Relaxed surfaces of SiCdLi2 (F-43m)

Miller indices refer to the conventional cell with roughly a = 6.3 Å. A slab's termination, or an adsorbate's site, needn't be the most stable one. Unless it was free, the lattice is the bulk crystal's, which may come from another functional.

A (111) slab (8 Cd, 16 Li and 8 Si atoms), relaxed in r2SCAN+rVV10 with the first 14 atoms held:
32
Lattice="4.4717 0 0 0 7.7453 0 0 0 28.9847" pbc="T T F"
Cd 0 0 11.754
Cd 2.236 3.873 11.754
Si 0 2.582 12.667
Si 2.236 6.454 12.667
Li 2.236 1.291 13.58
Li 0 5.164 13.58
Li 0 0 14.492
Li 2.236 3.873 14.492
Cd 0 2.582 15.405
Cd 2.236 6.454 15.405
Si 2.236 1.291 16.318
Si 0 5.164 16.318
Li 0 0 17.231
Li 2.236 3.873 17.231
Li 0 2.55 7.343
Cd 2.236 1.178 8.318
Cd 0 5.2 8.308
Si 2.236 3.799 8.743
Si 0 0.003 8.963
Li 2.236 6.402 9.68
Li 0 2.578 9.989
Li 2.236 1.226 10.985
Li 0 5.22 11.013
Li 0 2.704 18.217
Li 2.236 6.365 18.191
Cd 2.236 1.272 18.95
Cd 0 5.231 19.336
Si 2.236 3.802 19.951
Si 0 0.11 20.121
Li 0 2.833 20.857
Li 2.236 6.259 20.921
Li 2.236 1.328 21.51

A (110) slab (7 Cd, 14 Li and 7 Si atoms), relaxed in r2SCAN+rVV10:
28
Lattice="4.4717 0 0 0 6.324 0 0 0 27.7952" pbc="T T F"
Li 2.236 5.329 6.143
Li 0 3.392 7.223
Si 0 6.281 7.177
Cd 2.236 1.497 7.306
Li 2.236 5.978 9.129
Li 0 1.503 9.405
Si 2.236 3.201 9.355
Cd 0 4.713 9.556
Cd 2.236 1.501 11.557
Li 0 3.066 11.729
Li 2.236 4.731 11.65
Si 0 6.304 11.702
Li 2.236 0.014 13.898
Li 0 1.523 13.898
Si 2.236 3.106 13.898
Cd 0 4.71 13.898
Li 0 3.066 16.066
Li 2.236 4.731 16.145
Si 0 6.304 16.093
Cd 2.236 1.501 16.238
Cd 0 4.713 18.239
Li 0 1.503 18.39
Si 2.236 3.201 18.44
Li 2.236 5.978 18.666
Cd 2.236 1.497 20.489
Li 0 3.392 20.572
Si 0 6.281 20.618
Li 2.236 5.329 21.652

A (111) slab (4 Cd, 8 Li and 4 Si atoms), relaxed in r2SCAN+rVV10 with the first 6 atoms held:
16
Lattice="4.4717 0 0 -2.2359 3.8726 0 0 0 28.0719" pbc="T T F"
Cd 0 0 11.754
Si 0 2.582 12.667
Li 2.236 1.291 13.58
Li 0 0 14.492
Cd 0 2.582 15.405
Si 2.236 1.291 16.318
Li 0 2.582 7.124
Cd 2.236 1.291 8.216
Si 0 0 8.822
Li 0 2.582 9.889
Li 2.236 1.291 10.971
Li 0 0 17.276
Li 0 2.582 18.285
Cd 2.236 1.291 19.328
Si 0 0 19.963
Li 0 2.582 21.04

A (331) slab (8 Cd, 16 Li and 8 Si atoms), relaxed in r2SCAN+rVV10 with the first 12 atoms held:
32
Lattice="4.4717 0 0 2.2359 9.7459 0 0 0 25.6239" pbc="T T F"
Si 4.472 7.181 10.817
Li 2.236 5.642 11.18
Li 4.472 4.104 11.542
Cd 2.236 2.565 11.905
Si 4.472 1.026 12.268
Li 4.472 9.233 12.631
Li 2.236 7.694 12.993
Cd 4.472 6.155 13.356
Si 2.236 4.616 13.719
Li 4.472 3.078 14.081
Li 2.236 1.539 14.444
Cd 0 0 14.807
Li 4.472 3.039 7.335
Cd 2.235 1.318 7.828
Si 2.235 9.663 7.856
Li 2.236 6.558 7.983
Li 4.472 8.284 8.131
Cd 4.471 5.221 9.008
Si 2.235 3.692 9.131
Li 4.472 1.976 9.759
Li 2.236 0.353 10.294
Cd 2.236 8.64 10.382
Si 4.471 8.259 15.211
Li 2.235 6.581 15.52
Li 4.47 4.866 15.85
Cd 2.234 3.481 16.522
Si 4.471 1.993 16.63
Li 2.235 0.694 17.12
Li 2.235 8.604 17.351
Cd 4.471 6.911 17.566
Si 2.235 5.685 18.074
Li 4.47 4.126 18.599

A (311) slab (14 Cd, 28 Li and 14 Si atoms), relaxed in r2SCAN+rVV10 with the first 22 atoms held:
56
Lattice="7.7453 0 0 2.5818 8.5627 0 0 0 27.7273" pbc="T T F"
Li 7.745 2.335 11.48
Li 9.036 6.617 11.48
Si 5.164 3.114 11.957
Si 6.454 7.395 11.957
Cd 2.582 3.892 12.434
Cd 3.873 8.174 12.434
Li 6.454 0.389 12.91
Li 7.745 4.671 12.91
Li 3.873 1.168 13.387
Li 5.164 5.449 13.387
Si 1.291 1.946 13.864
Si 2.582 6.227 13.864
Cd 6.454 2.725 14.34
Cd 7.745 7.006 14.34
Li 3.873 3.503 14.817
Li 5.164 7.784 14.817
Li 0 0 15.294
Li 1.291 4.281 15.294
Si 5.164 0.778 15.77
Si 6.454 5.06 15.77
Cd 2.582 1.557 16.247
Cd 3.873 5.838 16.247
Li 3.879 3.519 6.944
Li 5.448 7.691 6.946
Li 8.704 8.468 7.909
Li 7.698 5.455 7.984
Si 3.971 1.216 8.114
Si 5.181 5.377 8.17
Cd 1.536 1.856 8.747
Li 6.241 2.836 8.675
Cd 2.772 6.179 8.684
Li 5.46 7.706 9.529
Li 3.846 3.51 9.626
Si 9.024 4.267 9.968
Si 2.622 8.558 9.974
Cd 5.225 0.746 10.482
Cd 6.507 5.056 10.522
Li 4.006 5.846 11.045
Li 2.718 1.476 11.098
Li 7.75 2.897 17.114
Li 8.752 6.114 17.117
Li 6.474 7.487 17.136
Li 5.094 3.071 17.158
Si 2.543 3.836 17.688
Si 3.925 8.198 17.651
Cd 6.539 0.376 18.043
Li 6.368 5.094 18.281
Li 3.987 1.203 18.809
Li 1.057 1.627 19.337
Li 2.586 6.564 19.373
Si 7.79 7.035 19.527
Si 6.419 2.704 19.566
Cd 8.475 4.44 19.63
Cd 5.224 7.046 19.742
Cd 4.275 4.256 19.758
Li 5.996 0.521 20.919
